Relaxed crystal structures

Cu3(SeO3)2F2 (C2/m), relaxed in r2SCAN+U+rVV10:
{"group": "C2/m", "cell": {"a": 8.704, "b": 6.206, "c": 6.666, "beta": 109.49}, "sites": [["Cu", "2a", 0, 0, 0], ["Cu", "4i", 0.4642, 0, 0.2454], ["Se", "4i", 0.1574, 0, 0.6955], ["O", "4i", 0.3502, 0, 0.8576], ["O", "8j", 0.0679, 0.1913, 0.8139], ["F", "4i", 0.3233, 0, 0.4034]]}

BaCu(CO3)F2 (Pbcm), relaxed in r2SCAN+U+rVV10:
{"group": "Pbcm", "cell": {"a": 4.87, "b": 8.497, "c": 9.443}, "sites": [["Ba", "4c", 0.2285, 0.25, 0], ["Cu", "4d", 0.2519, 0.5859, 0.25], ["C", "4d", 0.29, 0.9166, 0.25], ["O", "4d", 0.1145, 0.8038, 0.25], ["O", "4d", 0.2116, 0.0587, 0.25], ["O", "4d", 0.4504, 0.3834, 0.25], ["F", "8e", 0.2602, 0.5853, 0.0476]]}

KCu3P3O8F6 (C2/c), relaxed in r2SCAN+U+rVV10:
{"group": "C2/c", "cell": {"a": 18.988, "b": 7.476, "c": 7.629, "beta": 101.92}, "sites": [["K", "4e", 0, 0.1726, 0.25], ["Cu", "4c", 0.25, 0.25, 0], ["Cu", "8f", 0.163, 0.4737, 0.3129], ["P", "4e", 0, 0.6345, 0.25], ["P", "8f", 0.1725, 0.1695, 0.5849], ["O", "8f", 0.0598, 0.4663, 0.6999], ["O", "8f", 0.1314, 0.2645, 0.4209], ["O", "8f", 0.1946, 0.2905, 0.7478], ["O", "8f", 0.233, 0.0508, 0.5559], ["F", "8f", 0.0288, 0.2265, 0.9006], ["F", "8f", 0.1131, 0.0412, 0.634], ["F", "8f", 0.1687, 0.3462, 0.0685]]}

NH4Cu4(PO3F)4Cl (P4/nmm), relaxed in r2SCAN+U+rVV10:
{"group": "P4/nmm", "origin": 2, "cell": {"a": 9.839, "c": 7.283}, "sites": [["N", "2a", 0.75, 0.25, 0], ["H", "8i", 0.25, 0.6665, 0.083], ["Cu", "8i", 0.25, 0.0229, 0.5971], ["P", "8j", 0.0371, 0.0371, 0.276], ["O", "8j", 0.1073, 0.1073, 0.4411], ["O", "16k", 0.0754, 0.6115, 0.2675], ["Cl", "2c", 0.25, 0.25, 0.7746], ["F", "8j", 0.1024, 0.1024, 0.104]]}

Cu3(OH)2F4 (P21/c), relaxed in r2SCAN+U+rVV10:
{"group": "P2_1/c", "cell": {"a": 5.447, "b": 4.721, "c": 9.845, "beta": 121.49}, "sites": [["Cu", "2a", 0, 0, 0], ["Cu", "4e", 0.3336, 0.0379, 0.8244], ["O", "4e", 0.3321, 0.1788, 0.0132], ["H", "4e", 0.3317, 0.1211, 0.5406], ["F", "4e", 0.0308, 0.2161, 0.1773], ["F", "4e", 0.3263, 0.6537, 0.1512]]}

CuPO3F (P-1), relaxed in r2SCAN+U+rVV10:
{"group": "P-1", "cell": {"a": 6.146, "b": 9.207, "c": 9.776, "alpha": 62.61, "beta": 73.6, "gamma": 73.76}, "sites": [["Cu", "2i", 0.0054, 0.3863, 0.1885], ["Cu", "2i", 0.2172, 0.9153, 0.7227], ["Cu", "2i", 0.4336, 0.843, 0.9956], ["P", "2i", 0.08, 0.2163, 0.9418], ["P", "2i", 0.2746, 0.0244, 0.3582], ["P", "2i", 0.4483, 0.4553, 0.2399], ["O", "2i", 0.0759, 0.1384, 0.2709], ["O", "2i", 0.0738, 0.3822, 0.9366], ["O", "2i", 0.1332, 0.8603, 0.9514], ["O", "2i", 0.261, 0.0436, 0.5038], ["O", "2i", 0.3003, 0.0968, 0.9875], ["O", "2i", 0.3086, 0.6485, 0.7565], ["O", "2i", 0.3171, 0.3966, 0.1703], ["O", "2i", 0.4343, 0.6396, 0.1781], ["O", "2i", 0.4936, 0.955, 0.7526], ["F", "2i", 0.0692, 0.2368, 0.7774], ["F", "2i", 0.2413, 0.8473, 0.3995], ["F", "2i", 0.3336, 0.4024, 0.4162]]}

Cu2(PO4)F (C2/c), relaxed in r2SCAN+U+rVV10:
{"group": "C2/c", "cell": {"a": 12.765, "b": 6.164, "c": 9.968, "beta": 119.57}, "sites": [["Cu", "8f", 0.0622, 0.2365, 0.0044], ["Cu", "8f", 0.1533, 0.3852, 0.3525], ["P", "8f", 0.1722, 0.1067, 0.8026], ["O", "8f", 0.0766, 0.0665, 0.635], ["O", "8f", 0.1357, 0.3031, 0.8668], ["O", "8f", 0.1843, 0.0859, 0.4065], ["O", "8f", 0.2054, 0.3467, 0.1892], ["F", "8f", 0.022, 0.3847, 0.4005]]}

CuNbO3F (P-1), relaxed in r2SCAN+U+rVV10:
{"group": "P-1", "cell": {"a": 3.751, "b": 6.517, "c": 6.609, "alpha": 66.43, "beta": 86.93, "gamma": 82.57}, "sites": [["Cu", "2i", 0.2195, 0.3565, 0.1901], ["Nb", "2i", 0.24, 0.1675, 0.7774], ["O", "2i", 0.1872, 0.4001, 0.8858], ["O", "2i", 0.2317, 0.3139, 0.4867], ["O", "2i", 0.2493, 0.918, 0.1459], ["F", "2i", 0.3245, 0.8494, 0.7582]]}

Li3CuO2F2 (Cmmm), relaxed in r2SCAN+U+rVV10:
{"group": "Cmmm", "cell": {"a": 5.599, "b": 8.855, "c": 2.73}, "sites": [["Li", "2a", 0, 0, 0], ["Li", "4f", 0.25, 0.25, 0.5], ["Cu", "2b", 0.5, 0, 0], ["O", "4h", 0.2808, 0, 0.5], ["F", "4i", 0, 0.2237, 0]]}

CuMnO3F (C2/m), relaxed in r2SCAN+U+rVV10:
{"group": "C2/m", "cell": {"a": 8.679, "b": 5.863, "c": 6.018, "beta": 132.26}, "sites": [["Cu", "4e", 0.25, 0.25, 0], ["Mn", "4i", 0.2237, 0, 0.4763], ["O", "4i", 0.0707, 0, 0.8421], ["O", "8j", 0.2218, 0.2535, 0.6677], ["F", "4i", 0.4931, 0, 0.2093]]}

MnGaO3F (Imma), relaxed in r2SCAN+U+rVV10:
{"group": "Imma", "cell": {"a": 5.836, "b": 6.231, "c": 6.41}, "sites": [["Ga", "4c", 0.25, 0.25, 0.25], ["Mn", "4e", 0, 0.25, 0.7228], ["O", "4e", 0, 0.25, 0.4401], ["O", "8g", 0.25, 0.5585, 0.25], ["F", "4e", 0, 0.25, 0.0396]]}
